Relaxed surfaces of AuRu2Sc3 (P-3m1)

Miller indices refer to the conventional cell with roughly a = 4.6 Å, c = 5.6 Å. A slab's termination, or an adsorbate's site, needn't be the most stable one. Unless it was free, the lattice is the bulk crystal's, which may come from another functional.

A (0001) slab (6 Au, 12 Ru and 18 Sc atoms), relaxed in r2SCAN:
36
Lattice="4.5861 0 0 0 7.9433 0 0 0 31.8064" pbc="T T F"
Au 0 7.929 7.688
Sc 2.293 1.42 8.51
Sc 0 5.192 8.496
Ru 0 2.671 9.433
Ru 2.293 6.585 9.357
Sc 2.293 3.991 10.217
Sc 0 7.93 10.289
Ru 2.293 1.323 11.21
Ru 0 5.293 11.207
Sc 2.293 6.617 12.041
Sc 0 2.651 12.063
Au 2.293 3.977 13.074
Au 0 7.939 13.103
Sc 2.293 1.323 14.108
Sc 0 5.298 14.11
Ru 0 2.646 14.966
Ru 2.293 6.622 14.965
Sc 2.293 3.974 15.896
Sc 0 7.941 15.91
Ru 2.293 1.326 16.84
Ru 0 5.293 16.841
Sc 0 2.649 17.698
Sc 2.293 6.617 17.696
Au 2.293 3.976 18.703
Au 0 7.938 18.733
Sc 2.293 1.32 19.744
Sc 0 5.298 19.765
Ru 0 2.649 20.597
Ru 2.293 6.622 20.6
Sc 2.293 3.985 21.517
Sc 0 7.924 21.589
Ru 2.293 1.301 22.374
Ru 0 5.33 22.449
Sc 0 2.551 23.296
Sc 2.293 6.723 23.311
Au 2.293 3.986 24.118

A (0001) slab (3 Au, 6 Ru and 9 Sc atoms), relaxed in r2SCAN with the first 8 atoms held:
18
Lattice="4.5861 0 0 -2.293 3.9717 0 0 0 30.7805" pbc="T T F"
Au 0 0 12.06
Sc 2.293 1.324 13.085
Ru 0 2.648 13.933
Sc 0 0 14.877
Ru 2.293 1.324 15.822
Sc 0 2.648 16.669
Au 0 0 17.695
Sc 2.293 1.324 18.721
Sc 2.293 1.324 7.543
Ru 0 2.648 8.434
Sc 0 0 9.205
Ru 2.293 1.324 10.188
Sc 0 2.648 11.034
Ru 0 2.648 19.57
Sc 0 0 20.511
Ru 2.293 1.324 21.447
Sc 0 2.648 22.293
Au 0 0 23.147

A (10-12) slab (5 Au, 10 Ru and 15 Sc atoms), relaxed in r2SCAN:
30
Lattice="4.5861 0 0 0 9.7394 0 0 0 24.2339" pbc="T T F"
Sc 2.293 8.115 7.448
Sc 2.293 1.604 7.455
Au 0 3.254 7.567
Sc 2.293 4.995 7.588
Ru 0 0.032 7.701
Ru 0 6.555 7.671
Au 2.293 0.019 9.817
Ru 2.293 3.265 9.771
Sc 0 4.904 9.784
Ru 2.293 6.524 9.821
Sc 0 8.109 9.767
Sc 0 1.683 9.855
Sc 2.293 4.841 12.022
Ru 0 0.032 12.137
Sc 2.293 1.652 12.117
Ru 0 3.272 12.097
Au 0 6.522 12.117
Sc 2.293 8.203 12.212
Sc 0 1.621 14.379
Au 2.293 3.285 14.417
Ru 2.293 6.519 14.413
Sc 0 8.139 14.45
Ru 2.293 0.039 14.463
Sc 0 4.934 14.467
Ru 0 3.272 16.532
Ru 0 6.488 16.563
Sc 2.293 8.048 16.646
Au 0 0.05 16.667
Sc 2.293 1.7 16.778
Sc 2.293 4.928 16.785

A (11-20) slab (5 Au, 10 Ru and 15 Sc atoms), relaxed in r2SCAN:
30
Lattice="5.6355 0 0 0 7.9433 0 0 0 24.0722" pbc="T T F"
Sc 1.118 2.709 7.382
Sc 4.517 5.235 7.382
Au 0 0 7.494
Sc 2.818 0 7.491
Ru 3.756 2.608 7.612
Ru 1.879 5.335 7.612
Ru 1.882 1.337 9.727
Sc 4.63 1.329 9.713
Au 0 3.972 9.733
Sc 1.005 6.615 9.713
Ru 3.754 6.607 9.727
Sc 2.818 3.972 9.761
Au 0 0 12.036
Sc 2.818 0 12.036
Ru 3.767 2.636 12.036
Sc 1.028 2.652 12.036
Ru 1.869 5.308 12.036
Sc 4.608 5.291 12.036
Ru 1.882 1.337 14.345
Au 0 3.972 14.339
Sc 2.818 3.972 14.311
Ru 3.754 6.607 14.345
Sc 4.63 1.329 14.359
Sc 1.005 6.615 14.359
Ru 3.756 2.608 16.461
Ru 1.879 5.335 16.461
Au 0 0 16.578
Sc 2.818 0 16.581
Sc 1.118 2.709 16.69
Sc 4.517 5.235 16.69

A (10-13) slab (14 Au, 28 Ru and 42 Sc atoms), relaxed in r2SCAN:
84
Lattice="9.1722 0 0 2.293 13.1805 0 0 0 26.7869" pbc="T T F"
Au 9.176 0.305 7.59
Sc 2.483 1.609 7.936
Sc 6.697 1.609 7.936
Ru 9.175 3.189 8.22
Sc 2.224 4.764 8.249
Sc 6.949 4.766 8.247
Ru 4.584 3.264 8.277
Ru 4.587 6.381 8.769
Ru 9.168 6.386 8.772
Sc 2.32 7.962 8.787
Sc 6.854 7.964 8.784
Au 9.162 9.566 9.147
Au 4.597 9.614 9.157
Sc 6.887 11.392 9.345
Sc 2.284 11.306 9.423
Ru 9.149 12.85 9.745
Ru 4.611 12.85 9.743
Sc 9.173 1.263 10.046
Sc 4.586 1.224 10.07
Ru 2.3 2.825 10.33
Ru 6.873 2.826 10.326
Sc 9.172 4.395 10.546
Sc 4.586 4.412 10.557
Au 6.88 6.006 10.849
Au 2.292 6.004 10.852
Sc 4.589 7.647 11.159
Sc 9.169 7.642 11.156
Ru 2.294 9.2 11.328
Ru 6.877 9.211 11.321
Sc 4.6 10.806 11.603
Sc 9.157 10.8 11.595
Ru 2.294 12.37 11.938
Ru 6.879 12.381 11.942
Sc 2.289 0.789 12.199
Sc 6.883 0.786 12.197
Au 4.589 2.439 12.603
Au 9.169 2.435 12.601
Sc 2.293 4.066 12.977
Sc 6.879 4.068 12.973
Ru 4.587 5.609 13.158
Ru 9.171 5.604 13.152
Sc 2.293 7.205 13.393
Sc 6.879 7.205 13.393
Ru 4.587 8.805 13.635
Ru 9.171 8.8 13.629
Sc 2.293 10.343 13.81
Sc 6.879 10.341 13.814
Au 4.589 11.974 14.186
Au 9.169 11.97 14.184
Sc 4.582 0.443 14.59
Sc 9.176 0.439 14.588
Ru 2.292 2.04 14.849
Ru 6.879 2.029 14.845
Sc 4.601 3.609 15.192
Sc 9.158 3.603 15.184
Ru 2.292 5.209 15.459
Ru 6.881 5.198 15.466
Sc 4.589 6.767 15.631
Sc 9.17 6.762 15.628
Au 2.294 8.405 15.935
Au 6.878 8.403 15.937
Sc 4.587 10.014 16.241
Sc 9.172 9.998 16.23
Ru 2.286 11.584 16.457
Ru 6.886 11.584 16.461
Sc 6.879 0.004 16.717
Sc 4.586 13.146 16.741
Ru 4.609 1.56 17.042
Ru 9.148 1.559 17.044
Sc 6.871 3.017 17.442
Sc 2.302 3.103 17.364
Au 4.596 4.843 17.64
Au 9.162 4.795 17.63
Sc 2.266 6.447 18
Sc 6.904 6.445 18.003
Ru 4.591 8.024 18.015
Ru 9.171 8.029 18.018
Sc 2.362 9.645 18.538
Sc 6.809 9.643 18.54
Ru 9.175 11.145 18.51
Ru 4.583 11.22 18.567
Sc 7.061 12.8 18.851
Sc 11.276 12.8 18.851
Au 2.289 0.924 19.197
